Orthorhombic SrTlAlTeSe3 from first principles

SrTlAlTeSe3 was derived from SrInAlTe4 (P4/nbm; itself a constructed crystal) by replacing 75% of the Te by Se in an ordered pattern, then replacing In by Tl.

Method
r2SCAN: meta-GGA DFT (our DFT code), gave the structure
HSE06: hybrid DFT (VASP), at the r2SCAN geometry
PBEsol: plane-wave DFT (our DFT code), relaxed for itself

Computing times, on virtual CPUs of a shared AMD EPYC server
Method | k-points | One run
r2SCAN (our DFT code) | 4×4×4 | 2.1 min on 1 CPU
PBEsol (our DFT code) | 4×4×4 | 62 s on 1 CPU
r2SCAN+D3(BJ)-ATM+SOC (our DFT code) | 4×4×4 | 97 s on 4 CPUs
mTASK (VASP) | 4×4×4 | not given
HISS (our DFT code) | 2×2×2 | 54 s on 2 CPUs
HSE06 (VASP) | 2×2×2 | not given
One run is the wall time to compute the 14-atom cell from scratch, at fixed geometry with those k-points, plus any analysis of its bands, orbitals and charges, which differs between methods.

Spin-orbit coupling is left out of the properties listed below, though the crystal holds Te and Tl.

Structure
The crystal is orthorhombic (Aem2). Its primitive cell in fractional coordinates:
a, b, c = 8.029, 8.029, 6.842 Å; α, β, γ = 90°, 90°, 89.78°
Al 0.5029 0.0029 0.0026
Al 0.0029 0.5029 0.9974
Sr 0.9957 0.9957 0
Sr 0.4957 0.4957 0
Tl 0.5094 0.0094 0.5121
Tl 0.0094 0.5094 0.4879
Se 0.8308 0.6703 0.2093
Se 0.6703 0.8308 0.7907
Se 0.171 0.671 0.782
Se 0.1703 0.3308 0.2093
Se 0.3308 0.1703 0.7907
Se 0.671 0.171 0.218
Te 0.3199 0.8199 0.2408
Te 0.8199 0.3199 0.7592

Properties
Property | r2SCAN | HSE06 | PBEsol
Band gap (eV) | 0.54 | 0.93 | 0.08
Formation energy (eV/atom) | −1.079 | n/a | −0.894
Volume per atom (Å³) | 31.51 | n/a | 30.08
Bulk modulus (GPa) | n/a | n/a | 28
Harmonic-mean electron mass (m_e) | 0.179 | n/a | n/a

In r2SCAN the gap is indirect; the valence edge is mainly Se p and Te p; the conduction edge is mainly Tl s and Se p.

Stability
At 0 K, r2SCAN finds no imaginary vibration at the zone centre.